Relaxed crystal structures

Mg14AgAl (P4/mmm), relaxed in r2SCAN:
{"group": "P4/mmm", "cell": {"a": 6.331, "c": 8.563}, "sites": [["Mg", "1a", 0, 0, 0], ["Mg", "1c", 0.5, 0.5, 0], ["Mg", "2e", 0, 0.5, 0.5], ["Mg", "2f", 0, 0.5, 0], ["Mg", "8r", 0.2486, 0.2486, 0.2639], ["Ag", "1b", 0, 0, 0.5], ["Al", "1d", 0.5, 0.5, 0.5]]}

Ag2Al13 (P-1), relaxed in r2SCAN:
{"group": "P-1", "cell": {"a": 4.907, "b": 6.435, "c": 8.448, "alpha": 102.91, "beta": 106.84, "gamma": 97.84}, "sites": [["Ag", "2i", 0.3923, 0.7973, 0.5333], ["Al", "1a", 0, 0, 0], ["Al", "2i", 0.0035, 0.0013, 0.3316], ["Al", "2i", 0.1992, 0.3985, 0.2636], ["Al", "2i", 0.2017, 0.3989, 0.9341], ["Al", "2i", 0.1989, 0.4002, 0.6019], ["Al", "2i", 0.3988, 0.799, 0.8676], ["Al", "2i", 0.4017, 0.7977, 0.1987]]}

Mg2Ag3 (I4/mmm), relaxed in r2SCAN:
{"group": "I4/mmm", "cell": {"a": 3.367, "c": 15.712}, "sites": [["Mg", "4e", 0, 0, 0.3972], ["Ag", "2a", 0, 0, 0], ["Ag", "4e", 0, 0, 0.1999]]}

Ag2Al13 (P-3m1), relaxed in r2SCAN:
{"group": "P-3m1", "cell": {"a": 2.854, "c": 34.24}, "sites": [["Al", "1a", 0, 0, 0], ["Ag", "2d", "1/3", "2/3", 0.0664], ["Al", "2d", "1/3", "2/3", 0.2662], ["Al", "2d", "1/3", "2/3", 0.4666], ["Al", "2d", "1/3", "2/3", 0.6668], ["Al", "2d", "1/3", "2/3", 0.8671], ["Al", "2c", 0, 0, 0.1994], ["Al", "2c", 0, 0, 0.3999]]}

MgAg3Al (P4/mmm), relaxed in r2SCAN:
{"group": "P4/mmm", "cell": {"a": 3.206, "c": 16.578}, "sites": [["Ag", "1a", 0, 0, 0], ["Al", "2g", 0, 0, 0.1955], ["Mg", "2g", 0, 0, 0.3966], ["Ag", "2h", 0.5, 0.5, 0.1048], ["Ag", "2h", 0.5, 0.5, 0.2895], ["Ag", "1d", 0.5, 0.5, 0.5]]}

Ag5Al (C2/m), relaxed in r2SCAN:
{"group": "C2/m", "cell": {"a": 4.992, "b": 8.632, "c": 4.989, "beta": 109.5}, "sites": [["Al", "2a", 0, 0, 0], ["Ag", "4g", 0, 0.3326, 0], ["Ag", "2d", 0, 0.5, 0.5], ["Ag", "4h", 0, 0.1625, 0.5]]}
